Relaxed point defects in CdIn2SnP4 (I-42m)

Each is one defect in a periodic cell, named by the atoms that it adds and removes. Nearby atoms may have rearranged, and its site needn't be the most stable one. Unless it was free, the lattice is the bulk crystal's, which may come from another functional.

One interstitial P atom (Cd6In12P25Sn6, charge +2, atomic moments summing to 0.5 μB), loosely relaxed in r2SCAN:
49
Lattice="2.9604 -8.8812 -5.8497 2.9604 8.8812 -5.8497 8.8812 -2.9604 5.8497" pbc="T T T"
In 8.871 0.004 -8.765
In 5.809 -2.901 -8.717
P 4.704 1.262 -7.477
P 4.386 -4.441 -7.292
P 7.432 -1.526 -7.308
Sn 5.877 -5.899 -5.878
Cd 8.876 -3.007 -5.804
Cd 14.749 -2.952 -5.83
Sn 5.999 -0.117 -5.844
Sn 11.783 0.003 -5.846
Cd 8.81 2.947 -5.843
Cd 4.052 2.984 -5.836
P 4.376 -1.438 -4.451
P 4.486 -7.404 -4.439
P 7.284 -4.434 -4.397
P 10.332 -1.434 -4.386
P 7.288 1.478 -4.398
P 13.235 -4.398 -4.329
P 4.608 4.706 -4.251
In 3.051 -5.9 -3.021
In 5.792 -2.953 -2.959
In 8.71 -0.062 -2.989
In 2.928 0.083 -3.024
In 8.738 -5.88 -2.898
In 11.693 -2.927 -2.861
In 11.861 2.884 -2.851
In 8.844 5.944 -2.896
In 5.952 3.008 -2.847
P 7.272 -1.531 -1.462
P 1.468 -1.43 -1.491
P 4.349 1.562 -1.518
P 10.296 -10.328 -1.429
P 7.357 -7.418 -1.418
P 4.368 -4.4 -1.435
P 10.222 -4.42 -1.42
P 7.45 4.425 -1.399
P 10.127 1.437 -1.326
P 10.548 -0.631 -0.65
Cd 5.858 0.067 -0.056
Cd 11.735 -5.922 0.006
Sn 8.635 -3.086 -0.004
Sn 3.02 -2.807 -0.029
Sn 8.783 3.017 0.164
P 10.049 -1.413 1.357
P 10.295 -7.462 1.481
P 4.463 -1.431 1.469
P 7.266 1.559 1.481
P 7.32 -4.528 1.579
In 8.707 0.129 2.982

One interstitial P atom (Cd6In12P25Sn6, charge -2, atomic moments summing to 0.5 μB), loosely relaxed in r2SCAN:
49
Lattice="2.9604 -8.8812 -5.8497 2.9604 8.8812 -5.8497 8.8812 -2.9604 5.8497" pbc="T T T"
Cd 6.015 -0.003 -11.549
In 5.932 -2.903 -8.777
In 8.87 0.021 -8.717
In 5.805 2.975 -8.747
P 4.54 -4.53 -7.363
P 7.416 -1.468 -7.241
P 4.439 1.539 -7.106
Cd 3.066 -2.966 -5.971
Sn 5.867 5.848 -5.859
Sn 5.965 -5.935 -5.841
Cd 8.954 -2.903 -5.78
Sn 5.952 0.005 -5.835
Sn 11.874 -0.006 -5.783
Cd 8.893 2.903 -5.806
P 7.436 -4.486 -4.4
P 4.521 -1.514 -4.402
P 4.394 4.45 -4.38
P 4.496 -7.305 -4.316
P 13.3 -4.359 -4.269
P 10.353 -1.356 -4.304
P 7.357 1.477 -4.317
In 8.952 -5.933 -2.934
In 5.907 -3.075 -2.924
In 11.872 -2.805 -2.865
In 3.042 -0.079 -2.905
In 5.931 3.031 -2.887
In 8.679 0.195 -2.56
P 11.081 0.735 -2.227
P 10.379 -4.388 -1.48
P 7.401 4.542 -1.456
P 7.476 -7.43 -1.435
P 4.396 -4.485 -1.425
P 7.338 -1.642 -1.418
P 1.54 -1.499 -1.426
P 4.462 1.496 -1.445
P 10.303 -10.467 -1.326
Sn 9.613 3.475 -0.654
Sn 8.877 -3.024 0.008
Cd 5.824 -0.118 0.025
P 8.831 1.255 0.011
Cd 11.468 0.156 0.223
P 10.448 -7.339 1.346
P 4.281 -1.516 1.442
P 7.38 -4.401 1.464
P 10.302 -1.647 1.575
P 7.342 1.223 1.595
In 8.848 -5.857 2.941
In 5.843 -2.889 2.888
In 8.837 -0.166 3.085

One interstitial Cd atom (Cd7In12P24Sn6, charge +2), loosely relaxed in r2SCAN:
49
Lattice="2.9604 -8.8812 -5.8497 2.9604 8.8812 -5.8497 8.8812 -2.9604 5.8497" pbc="T T T"
In 5.926 -2.954 -8.8
In 8.71 -0.024 -8.783
In 5.912 2.949 -8.772
P 4.51 -4.414 -7.255
P 7.338 -1.483 -7.272
P 4.473 1.466 -7.298
Cd 2.972 2.96 -5.85
Sn 5.859 5.859 -5.943
Sn 5.955 -5.907 -5.847
Cd 2.974 -2.952 -5.819
Cd 8.882 -2.945 -5.844
Sn 5.9 0.002 -5.845
Cd 8.811 3.003 -5.828
Cd 3.008 8.816 -5.821
Sn 11.829 -0.009 -5.705
P 4.441 -7.344 -4.436
P 13.282 -4.453 -4.393
P 7.372 -4.431 -4.391
P 4.467 -1.446 -4.385
P 7.383 1.44 -4.407
P 4.464 4.462 -4.4
P 10.357 -1.485 -4.347
Cd 8.878 -8.888 -3.047
In 5.922 2.94 -2.958
In 8.925 -5.747 -2.908
In 5.917 -2.935 -2.931
In 11.856 -2.949 -2.897
In 2.971 -0.003 -2.934
In 8.868 0.005 -2.916
In 11.838 2.948 -2.932
In 8.841 5.756 -2.948
P 7.438 -7.435 -1.455
P 4.421 -4.418 -1.497
P 1.494 -1.5 -1.494
P 7.434 -1.512 -1.454
P 4.403 1.522 -1.475
P 10.354 1.486 -1.47
P 10.314 -10.335 -1.449
P 10.378 -4.375 -1.391
P 7.375 4.386 -1.435
Cd 5.915 0.01 -0.12
Sn 8.943 2.994 -0.074
Sn 8.884 -2.934 0.014
P 7.446 -4.446 1.42
P 4.334 -1.574 1.44
P 10.361 -7.409 1.478
P 10.36 -1.504 1.455
P 7.5 1.581 1.474
In 9.048 0.038 2.952

One interstitial Sn atom (Cd6In12P24Sn7, charge +4), loosely relaxed in r2SCAN:
49
Lattice="2.9604 -8.8812 -5.8497 2.9604 8.8812 -5.8497 8.8812 -2.9604 5.8497" pbc="T T T"
In 5.93 -2.952 -8.814
In 8.576 -0.024 -8.782
In 5.887 2.942 -8.783
P 4.479 1.471 -7.294
P 4.545 -4.367 -7.205
P 7.309 -1.503 -7.249
Cd 8.885 -2.94 -5.852
Sn 5.974 -5.886 -5.827
Cd 2.984 -2.938 -5.78
Sn 5.882 -0.001 -5.843
Cd 3 2.966 -5.846
Cd 8.752 3.045 -5.806
Cd 3.023 8.739 -5.792
Sn 11.815 -0.024 -5.668
P 4.4 -7.328 -4.483
P 13.238 -4.47 -4.389
P 7.377 -4.407 -4.38
P 4.467 -1.429 -4.362
P 7.403 1.414 -4.426
P 4.496 4.484 -4.403
P 10.346 -1.506 -4.343
Sn 8.877 -8.89 -3.146
In 5.933 2.915 -2.995
In 8.943 -5.613 -2.86
In 5.922 -2.911 -2.934
In 11.857 -2.929 -2.879
In 2.973 0.002 -2.927
In 8.878 -0.001 -2.921
In 11.834 2.919 -2.939
In 8.815 5.622 -2.95
P 7.489 -7.504 -1.555
P 10.239 -10.292 -1.538
P 4.429 -4.423 -1.539
P 1.485 -1.503 -1.516
P 4.389 1.547 -1.479
P 10.365 1.459 -1.469
P 7.459 -1.521 -1.447
P 7.335 4.338 -1.413
P 10.415 -4.334 -1.328
Sn 2.888 -3.047 -0.16
Cd 5.92 0.022 -0.25
Sn 8.955 2.974 -0.113
Sn 8.902 -2.904 0.05
P 7.467 -4.473 1.395
P 10.359 -7.409 1.463
P 4.301 -1.599 1.534
P 10.387 -1.48 1.47
P 7.535 1.622 1.618
In 9.165 0.054 3.011

One interstitial Sn atom (Cd6In12P24Sn7, charge +2), loosely relaxed in r2SCAN:
49
Lattice="2.9604 -8.8812 -5.8497 2.9604 8.8812 -5.8497 8.8812 -2.9604 5.8497" pbc="T T T"
Cd 5.928 -0.047 -11.628
In 6.076 -2.749 -8.522
P 4.665 1.292 -7.473
P 4.439 -4.453 -7.292
P 7.545 -1.323 -7.157
Cd 3.212 2.709 -6.144
Sn 5.926 -5.907 -5.847
Sn 5.982 0.024 -5.758
Sn 11.767 0.022 -5.779
Cd 8.877 -2.938 -5.693
P 4.468 -7.359 -4.42
P 7.338 -4.454 -4.35
P 13.27 -4.525 -4.377
P 4.462 -1.432 -4.388
P 4.41 4.51 -4.406
P 10.371 -1.424 -4.285
P 7.401 1.524 -4.34
In 3.018 -5.862 -2.981
In 5.838 2.949 -2.95
In 5.959 -8.793 -2.942
In 8.867 -5.885 -2.89
In 11.812 -3.011 -2.922
In 5.89 -2.938 -2.894
In 2.977 0.021 -2.912
In 8.833 0.006 -2.858
P 7.234 4.564 -1.557
P 1.476 -1.459 -1.478
P 7.43 -7.389 -1.428
P 4.394 -4.397 -1.432
P 10.322 -4.398 -1.417
P 7.381 -1.488 -1.42
P 4.406 1.523 -1.442
P 10.295 1.566 -1.425
P 10.165 -10.477 -1.297
Sn 8.664 3.148 -0.143
Cd 5.919 -5.884 0.002
Cd 11.819 -5.892 0.032
Sn 2.928 -2.909 -0.045
Sn 8.846 -2.942 -0.004
Cd 5.915 0.038 0.014
P 4.366 -1.457 1.425
Sn 10.484 1.355 1.403
P 10.318 -7.41 1.467
P 7.407 -4.387 1.471
P 10.305 -1.468 1.48
P 7.416 1.544 1.478
In 5.847 -2.931 2.847
In 8.879 -5.887 2.915
In 8.648 -0.159 3.157

One interstitial Sn atom (Cd6In12P24Sn7, charge +3, atomic moments summing to 0.6 μB), relaxed in r2SCAN:
49
Lattice="2.9604 -8.8812 -5.8497 2.9604 8.8812 -5.8497 8.8812 -2.9604 5.8497" pbc="T T T"
In 5.926 -2.952 -8.804
In 8.639 -0.027 -8.788
In 5.904 2.945 -8.765
P 7.328 -1.492 -7.26
P 4.476 1.465 -7.292
P 4.519 -4.395 -7.238
Sn 5.832 5.834 -5.958
Cd 8.89 -2.939 -5.851
Cd 2.977 2.957 -5.859
Sn 5.961 -5.897 -5.841
Cd 2.98 -2.947 -5.806
Sn 5.891 -0.002 -5.839
Cd 8.779 3.01 -5.81
Cd 3.02 8.801 -5.807
Sn 11.826 -0.013 -5.654
P 4.428 -7.329 -4.45
P 7.368 -4.412 -4.397
P 13.28 -4.442 -4.386
P 4.465 -1.446 -4.375
P 7.381 1.427 -4.405
P 4.455 4.455 -4.396
P 10.347 -1.494 -4.331
Sn 8.876 -8.881 -3.069
In 5.922 2.936 -2.969
In 8.835 5.686 -2.964
In 8.932 -5.675 -2.904
In 5.91 -2.934 -2.928
In 11.86 -2.941 -2.885
In 2.971 -0.012 -2.932
In 8.87 0.011 -2.912
In 11.841 2.939 -2.932
P 10.298 -10.331 -1.461
P 7.439 -7.445 -1.466
P 4.42 -4.421 -1.498
P 1.487 -1.499 -1.496
P 7.452 -1.528 -1.463
P 4.387 1.538 -1.487
P 10.36 1.481 -1.471
P 10.396 -4.364 -1.37
P 7.365 4.373 -1.429
Cd 5.922 0.015 -0.225
Sn 8.97 3.01 -0.087
Sn 8.891 -2.929 0.024
P 7.459 -4.467 1.402
P 4.334 -1.572 1.446
P 10.373 -7.403 1.484
P 10.376 -1.509 1.452
P 7.51 1.586 1.498
In 9.117 0.038 2.962

One interstitial Sn atom (Cd6In12P24Sn7, charge +1, atomic moments summing to 0.6 μB), relaxed in r2SCAN:
49
Lattice="2.9604 -8.8812 -5.8497 2.9604 8.8812 -5.8497 8.8812 -2.9604 5.8497" pbc="T T T"
Cd 5.947 -0.097 -11.6
In 6.149 -2.776 -8.518
P 4.624 1.324 -7.43
P 4.461 -4.465 -7.28
P 7.564 -1.309 -7.124
Cd 3.106 2.744 -6.134
Sn 5.936 -5.916 -5.833
Cd 2.966 -2.961 -5.807
Sn 5.968 0.029 -5.764
Sn 11.786 -0.013 -5.768
Cd 8.875 2.97 -5.834
Cd 8.881 -2.932 -5.663
P 4.366 4.524 -4.488
P 4.474 -7.373 -4.403
P 4.476 -1.443 -4.378
P 13.305 -4.581 -4.343
P 7.368 -4.48 -4.328
P 10.403 -1.453 -4.255
P 7.39 1.503 -4.327
In 3.013 -5.879 -2.964
In 5.778 2.974 -3.029
In 5.976 -8.808 -2.929
In 8.905 -5.92 -2.874
In 11.855 -3.056 -2.904
In 5.913 -2.948 -2.889
In 2.973 0.019 -2.921
In 11.827 2.971 -2.916
In 8.851 -0.001 -2.845
P 7.067 4.702 -1.731
P 1.49 -1.474 -1.487
P 4.416 1.53 -1.458
P 7.451 -7.407 -1.408
P 4.413 -4.409 -1.435
P 10.341 -4.422 -1.399
P 7.408 -1.51 -1.408
P 10.252 1.601 -1.414
P 10.173 -10.528 -1.276
Sn 8.537 3.303 -0.24
Sn 8.867 -2.972 0.025
Sn 2.951 -2.913 -0.045
Cd 5.982 0.093 -0.003
P 4.391 -1.398 1.369
Sn 10.344 1.497 1.387
P 10.322 -7.421 1.477
P 7.395 -4.405 1.481
P 10.309 -1.477 1.474
P 7.482 1.543 1.509
In 5.833 -2.891 2.804
In 8.675 -0.204 3.177

One interstitial In atom (Cd6In13P24Sn6, charge +3), relaxed in r2SCAN:
49
Lattice="2.9604 -8.8812 -5.8497 2.9604 8.8812 -5.8497 8.8812 -2.9604 5.8497" pbc="T T T"
In 5.918 -2.937 -8.78
In 8.868 -0.025 -8.782
In 5.951 2.934 -8.769
P 4.537 -4.439 -7.259
P 7.347 -1.438 -7.316
P 4.449 1.456 -7.337
Cd 8.835 -2.915 -5.877
Sn 5.889 0.004 -5.891
Sn 11.846 -0.01 -5.85
Cd 8.873 2.923 -5.884
Cd 2.989 -8.841 -5.823
Sn 5.945 -5.921 -5.811
Cd 2.977 -3.01 -5.823
Cd 3.104 2.975 -5.844
P 4.496 -7.375 -4.387
P 7.403 -4.439 -4.392
P 13.333 -4.393 -4.366
P 10.402 -1.49 -4.439
P 4.441 -1.434 -4.417
P 7.308 1.485 -4.45
P 4.469 4.513 -4.384
In 8.865 0.008 -3.169
In 5.816 -3.013 -3.002
In 5.932 3.001 -2.951
In 8.768 -5.914 -2.86
In 11.822 -2.95 -2.922
In 3.057 -0.033 -2.839
P 10.399 -4.519 -1.494
P 7.499 -1.581 -1.475
P 4.44 1.567 -1.47
P 10.252 1.569 -1.484
P 7.374 4.508 -1.499
P 10.312 -10.376 -1.423
P 7.408 -7.477 -1.449
P 4.416 -4.424 -1.443
P 1.5 -1.476 -1.44
Sn 8.89 -3.212 -0.005
Sn 2.968 -2.954 -0.017
Cd 5.786 0.005 0.009
In 8.885 -0.005 -0.005
Sn 8.873 3.207 -0.018
P 10.368 -7.476 1.455
P 7.386 -4.519 1.492
P 10.267 -1.565 1.471
P 4.409 -1.524 1.463
P 7.509 1.563 1.47
In 9.015 -5.909 2.868
In 5.939 -2.95 2.895
In 8.896 0.006 3.167

One interstitial In atom (Cd6In13P24Sn6, charge +2, atomic moments summing to 0.6 μB), relaxed in r2SCAN:
49
Lattice="2.9604 -8.8812 -5.8497 2.9604 8.8812 -5.8497 8.8812 -2.9604 5.8497" pbc="T T T"
In 5.941 -2.971 -8.811
In 8.708 -0.036 -8.793
In 5.927 2.93 -8.78
P 4.522 -4.429 -7.268
P 7.353 -1.501 -7.279
P 4.49 1.445 -7.308
Sn 5.968 -5.918 -5.859
Cd 8.909 -2.957 -5.86
Cd 2.975 2.935 -5.879
Sn 5.846 5.83 -5.949
Cd 2.99 -2.965 -5.838
Sn 5.912 -0.017 -5.85
Cd 8.803 2.982 -5.824
Cd 3.037 8.817 -5.827
Sn 11.846 -0.02 -5.696
P 4.462 -7.349 -4.445
P 7.382 -4.435 -4.413
P 13.322 -4.447 -4.4
P 4.477 -1.466 -4.393
P 7.384 1.422 -4.405
P 4.452 4.427 -4.413
P 10.371 -1.499 -4.35
In 8.888 -8.891 -3.068
In 5.929 2.934 -2.967
In 8.857 5.735 -2.976
In 8.935 -5.745 -2.931
In 5.919 -2.961 -2.937
In 11.877 -2.964 -2.91
In 2.976 -0.029 -2.946
In 8.885 -0.001 -2.925
P 10.34 -10.358 -1.451
P 4.423 -4.44 -1.499
P 1.493 -1.517 -1.506
P 7.455 -1.537 -1.481
P 4.402 1.514 -1.499
P 10.375 1.48 -1.491
P 7.399 4.379 -1.453
P 7.434 -7.433 -1.448
P 10.395 -4.391 -1.408
Cd 5.932 -0.001 -0.19
Sn 8.984 3.004 -0.083
Sn 8.894 -2.955 -0.003
P 7.456 -4.468 1.395
P 4.348 -1.578 1.404
P 10.375 -1.53 1.432
P 7.516 1.563 1.437
P 10.389 -7.419 1.468
In 8.893 -5.947 2.893
In 9.08 0.018 2.93

P in place of one Cd atom (Cd5In12P25Sn6, charge +3), relaxed in r2SCAN:
48
Lattice="2.9604 -8.8812 -5.8497 2.9604 8.8812 -5.8497 8.8812 -2.9604 5.8497" pbc="T T T"
In 6.009 -2.917 -8.776
In 8.856 -0.096 -8.751
In 5.818 2.953 -8.769
P 4.45 -4.397 -7.349
P 4.453 1.454 -7.27
P 7.352 -1.455 -7.227
Sn 5.889 -5.919 -5.963
Cd 8.864 2.939 -5.885
P 2.969 -8.874 -5.847
Cd 8.808 -3.039 -5.805
Sn 5.872 -0.002 -5.793
Sn 11.814 -0.023 -5.769
Cd 2.972 2.983 -5.848
Sn 5.938 5.935 -5.753
P 4.291 -7.532 -4.552
P 13.475 -4.279 -4.55
P 7.265 -4.553 -4.357
P 10.335 -1.494 -4.399
P 7.372 1.46 -4.407
P 4.467 4.463 -4.374
P 4.395 -1.467 -4.348
In 8.886 -5.934 -2.948
In 5.891 -2.949 -2.914
In 11.854 -2.881 -2.932
In 8.852 0.001 -2.938
In 2.95 0.086 -2.924
In 5.944 2.95 -2.927
In 11.756 2.991 -2.939
In 8.923 5.821 -2.924
P 7.452 -7.48 -1.498
P 4.351 -4.393 -1.48
P 10.371 -4.429 -1.526
P 7.421 -1.506 -1.469
P 10.355 1.483 -1.479
P 4.442 1.496 -1.442
P 7.413 4.424 -1.434
P 10.525 -10.501 -1.299
P 1.343 -1.324 -1.296
Sn 8.919 -2.954 -0.074
Sn 8.926 2.967 -0.081
Cd 11.822 -5.898 -0.012
Cd 5.996 0.029 0.012
P 7.444 -4.413 1.371
P 10.347 -1.504 1.41
P 10.323 -7.383 1.464
P 4.496 -1.48 1.498
P 7.512 1.541 1.481
In 8.979 -0.011 2.903

P in place of one Cd atom (Cd5In12P25Sn6, charge +1), loosely relaxed in r2SCAN:
48
Lattice="2.9604 -8.8812 -5.8497 2.9604 8.8812 -5.8497 8.8812 -2.9604 5.8497" pbc="T T T"
In 8.821 -0.072 -8.853
In 5.808 2.905 -8.857
In 6.025 -2.917 -8.838
P 4.464 -4.399 -7.388
P 7.366 -1.442 -7.277
P 4.437 1.466 -7.27
Sn 5.85 -5.946 -5.967
Cd 8.855 -2.992 -5.843
Sn 5.891 0 -5.819
Cd 2.94 2.949 -5.772
Cd 8.884 2.971 -5.771
P 4.245 -7.577 -4.618
P 13.5 -4.273 -4.556
P 7.29 -4.518 -4.448
P 4.424 -1.473 -4.37
P 10.329 -1.421 -4.411
P 7.369 1.441 -4.363
P 4.528 4.432 -4.385
In 8.854 -5.896 -2.97
In 11.867 -2.867 -2.989
In 5.917 -2.983 -2.936
In 2.936 -0.032 -2.857
In 8.853 -0.015 -2.883
In 5.937 2.939 -2.883
In 11.885 3.009 -2.826
P 7.284 -7.342 -1.559
P 4.467 -4.564 -1.546
P 10.36 -4.398 -1.537
P 7.409 -1.536 -1.431
P 4.427 1.471 -1.433
P 10.366 1.483 -1.44
P 7.447 4.433 -1.445
P 10.315 -10.249 -1.223
P 1.566 -1.531 -1.198
Sn 8.718 -8.74 -0.026
Cd 11.825 -5.906 -0.035
Sn 3.121 -3.098 0.002
Sn 8.914 -2.973 -0.006
Cd 5.969 0.014 0.042
Sn 8.947 2.997 -0.049
P 10.283 -7.361 1.443
P 7.469 -4.402 1.509
P 4.488 -1.54 1.486
P 10.315 -1.527 1.522
P 7.492 1.566 1.47
In 6.007 -2.917 3.021
In 8.845 -0.011 2.974
P 8.887 -2.99 5.669

Cd in place of one P atom (Cd7In12P23Sn6, charge +1), loosely relaxed in r2SCAN:
48
Lattice="2.9604 -8.8812 -5.8497 2.9604 8.8812 -5.8497 8.8812 -2.9604 5.8497" pbc="T T T"
In 5.952 -2.923 -8.842
In 8.919 -0.174 -8.464
In 5.748 2.921 -8.487
P 4.5 -4.382 -7.411
P 7.321 -1.563 -7.176
P 4.336 1.381 -7.131
Sn 5.951 -5.952 -6.079
Cd 3 -2.981 -5.88
Cd 8.922 -3.032 -5.769
Sn 5.906 -0.032 -5.768
Sn 11.854 0.011 -5.769
Cd 4.427 -7.423 -4.396
P 7.338 -4.533 -4.447
P 13.262 -4.441 -4.394
P 4.447 -1.495 -4.367
P 10.395 -1.467 -4.36
P 7.443 1.443 -4.434
P 4.503 4.506 -4.425
In 8.867 -5.933 -2.981
In 5.934 -3.012 -2.963
In 3.016 0.069 -2.973
In 6.032 3.012 -3.021
In 11.804 -2.985 -2.878
In 8.881 -0.006 -2.907
P 4.551 1.556 -1.613
P 10.338 -10.215 -1.484
P 7.407 -1.529 -1.471
P 1.573 -1.448 -1.478
P 10.353 1.533 -1.475
P 7.46 4.479 -1.493
P 7.47 -7.419 -1.423
P 10.307 -4.473 -1.447
P 4.413 -4.402 -1.43
Cd 11.552 5.695 -0.307
Cd 5.921 0.036 -0.073
Cd 5.956 -5.896 -0.01
Sn 8.886 -2.957 -0.022
Sn 2.982 -2.91 0.01
Sn 8.87 2.979 -0.045
Cd 11.774 0.07 0.075
P 7.418 1.521 1.395
P 10.427 -7.458 1.499
P 7.44 -4.387 1.461
P 10.304 -1.496 1.46
P 4.387 -1.389 1.459
In 8.92 -5.897 2.917
In 5.941 -2.883 2.901
In 8.908 0.088 2.878

Cd in place of one P atom (Cd7In12P23Sn6, charge +3), relaxed in r2SCAN:
48
Lattice="2.9604 -8.8812 -5.8497 2.9604 8.8812 -5.8497 8.8812 -2.9604 5.8497" pbc="T T T"
In 5.951 -2.967 -8.832
In 9.098 -0.254 -8.497
In 5.634 3.172 -8.495
P 4.448 -4.437 -7.352
P 7.32 -1.487 -7.269
P 4.415 1.396 -7.263
Sn 6.12 -5.74 -6.081
Cd 2.992 -2.912 -5.88
Cd 8.926 -2.956 -5.844
Sn 5.923 0.011 -5.793
Sn 11.85 0 -5.804
Cd 8.875 2.958 -5.83
Sn 5.915 5.932 -5.812
Cd 4.386 -7.445 -4.391
P 7.371 -4.459 -4.374
P 13.257 -4.489 -4.36
P 4.455 -1.452 -4.39
P 10.386 -1.443 -4.379
P 7.406 1.451 -4.387
P 4.478 4.441 -4.405
In 8.916 -5.939 -2.954
In 2.958 0.032 -2.969
In 5.989 2.989 -2.956
In 11.791 -2.975 -2.926
In 5.904 -2.93 -2.93
In 8.886 0 -2.905
P 10.338 -10.267 -1.475
P 10.321 -4.433 -1.463
P 1.557 -1.493 -1.464
P 7.424 -1.509 -1.467
P 4.468 1.486 -1.509
P 10.357 1.513 -1.47
P 7.442 4.441 -1.455
P 7.454 -7.391 -1.424
P 4.431 -4.399 -1.427
Cd 11.549 5.649 -0.282
Sn 8.872 -2.966 -0.028
Cd 5.967 0.011 -0.03
Cd 11.802 0.02 0.016
Sn 8.874 2.939 -0.03
P 10.369 -7.377 1.424
P 7.427 -4.407 1.437
P 4.448 -1.478 1.43
P 10.329 -1.516 1.426
P 7.433 1.501 1.431
In 8.869 -5.888 2.922
In 5.95 -2.962 2.919
In 8.905 0.001 2.866

Cd in place of one P atom (Cd7In12P23Sn6, charge -1), loosely relaxed in r2SCAN:
48
Lattice="2.9604 -8.8812 -5.8497 2.9604 8.8812 -5.8497 8.8812 -2.9604 5.8497" pbc="T T T"
In 5.976 -2.886 -8.793
In 5.633 2.818 -8.755
In 8.92 -0.084 -8.701
P 4.518 -4.39 -7.396
P 7.41 -1.542 -7.189
P 4.333 1.381 -7.108
Sn 5.908 -5.997 -6.006
Cd 2.994 -3.023 -5.843
Sn 5.933 -0.062 -5.803
Cd 8.891 -3.027 -5.74
Sn 11.853 0.07 -5.729
P 7.344 -4.559 -4.418
P 13.252 -4.447 -4.367
P 4.459 -1.508 -4.358
P 7.437 1.418 -4.416
P 4.49 4.488 -4.387
Cd 4.431 -7.431 -4.332
P 10.416 -1.473 -4.337
In 6.01 2.97 -2.992
In 8.818 -5.98 -2.916
In 5.899 -3.076 -2.934
In 2.994 0.01 -2.924
In 8.885 -0.032 -2.893
In 11.802 -2.997 -2.83
In 11.816 3.056 -2.836
P 4.527 1.528 -1.57
P 10.263 -10.206 -1.494
P 4.313 -4.513 -1.518
P 7.403 -1.566 -1.466
P 7.44 -7.486 -1.393
P 10.295 -4.493 -1.424
P 1.526 -1.407 -1.353
P 10.329 1.516 -1.417
P 7.442 4.435 -1.444
Cd 5.907 -5.925 -0.051
Cd 11.539 5.908 -0.135
Sn 3 -2.977 0.001
Sn 8.865 -2.992 0.007
Cd 5.895 -0.025 -0.032
Sn 8.847 2.954 0.019
Cd 11.774 0.026 0.12
P 7.383 1.49 1.437
P 7.399 -4.432 1.461
P 4.449 -1.547 1.454
P 10.279 -1.532 1.505
P 10.304 -7.315 1.569
In 5.927 -2.958 2.918
In 8.891 0.072 2.924

Cd in place of one P atom (Cd7In12P23Sn6, charge -3), relaxed in r2SCAN:
48
Lattice="2.9604 -8.8812 -5.8497 2.9604 8.8812 -5.8497 8.8812 -2.9604 5.8497" pbc="T T T"
In 5.927 -2.875 -8.784
In 8.877 -0.066 -8.753
In 5.846 2.919 -8.739
P 4.495 -4.393 -7.361
P 7.398 -1.535 -7.189
P 4.378 1.451 -7.15
Sn 5.851 -5.976 -5.852
Cd 2.97 -2.998 -5.821
Sn 5.927 -0.028 -5.824
Cd 8.939 -2.986 -5.741
Cd 4.298 -7.549 -4.389
P 7.404 -4.489 -4.395
P 13.249 -4.444 -4.422
P 4.473 -1.474 -4.358
P 7.413 1.447 -4.4
P 4.467 4.517 -4.389
P 10.443 -1.446 -4.335
In 5.956 2.984 -2.961
In 8.799 -5.979 -2.882
In 5.914 -3.045 -2.918
In 11.86 -2.968 -2.854
In 2.981 0.015 -2.903
In 8.886 -0.014 -2.899
In 11.785 2.97 -2.928
P 10.3 -10.352 -1.49
P 1.485 -1.52 -1.51
P 4.468 1.556 -1.519
P 7.433 -7.523 -1.395
P 10.313 -4.456 -1.437
P 4.354 -4.431 -1.441
P 7.407 -1.529 -1.448
P 10.301 1.52 -1.407
P 7.438 4.426 -1.446
Cd 11.723 5.805 -0.154
Cd 5.911 -5.948 -0.084
Sn 8.876 -2.974 0.009
Sn 2.979 -2.916 -0.006
Cd 5.837 -0.027 -0.018
Sn 8.961 -8.861 0.061
Cd 11.781 0.033 0.104
Sn 8.796 2.929 0.074
P 7.398 -4.444 1.411
P 10.311 -7.361 1.543
P 4.447 -1.558 1.489
P 10.282 -1.513 1.512
P 7.333 1.433 1.487
In 5.934 -2.984 2.891
In 8.861 0.032 2.985

Cd in place of one P atom (Cd7In12P23Sn6, charge +2, atomic moments summing to 0.5 μB), relaxed in r2SCAN:
48
Lattice="2.9604 -8.8812 -5.8497 2.9604 8.8812 -5.8497 8.8812 -2.9604 5.8497" pbc="T T T"
In 5.951 -2.955 -8.832
In 9.017 -0.23 -8.501
In 5.67 3.07 -8.508
P 4.474 -4.408 -7.376
P 7.323 -1.525 -7.228
P 4.378 1.392 -7.207
Sn 6.02 -5.845 -6.035
Cd 3.002 -2.931 -5.889
Cd 8.933 -2.985 -5.815
Sn 5.921 -0.005 -5.786
Sn 11.853 0.007 -5.799
Cd 4.395 -7.446 -4.382
P 7.371 -4.475 -4.411
P 13.255 -4.479 -4.373
P 4.457 -1.466 -4.379
P 10.393 -1.446 -4.376
P 7.42 1.453 -4.408
P 4.489 4.467 -4.413
In 8.892 -5.927 -2.967
In 2.992 0.052 -2.963
In 5.998 2.995 -2.976
In 5.928 -2.963 -2.946
In 11.798 -2.977 -2.912
In 8.883 0 -2.909
P 10.345 -10.249 -1.477
P 10.316 -4.443 -1.458
P 1.567 -1.472 -1.467
P 7.419 -1.512 -1.465
P 4.501 1.526 -1.546
P 10.357 1.52 -1.472
P 7.453 4.451 -1.471
P 7.457 -7.409 -1.437
P 4.421 -4.403 -1.442
Cd 11.551 5.664 -0.277
Cd 5.929 -5.916 -0.002
Sn 8.88 -2.959 -0.024
Sn 2.967 -2.941 0.023
Cd 5.942 0.026 -0.049
Cd 11.788 0.038 0.046
Sn 8.869 2.948 -0.034
P 10.391 -7.401 1.445
P 7.431 -4.402 1.441
P 4.429 -1.452 1.438
P 10.318 -1.508 1.448
P 7.423 1.508 1.421
In 8.89 -5.888 2.922
In 5.951 -2.937 2.914
In 8.91 0.045 2.879
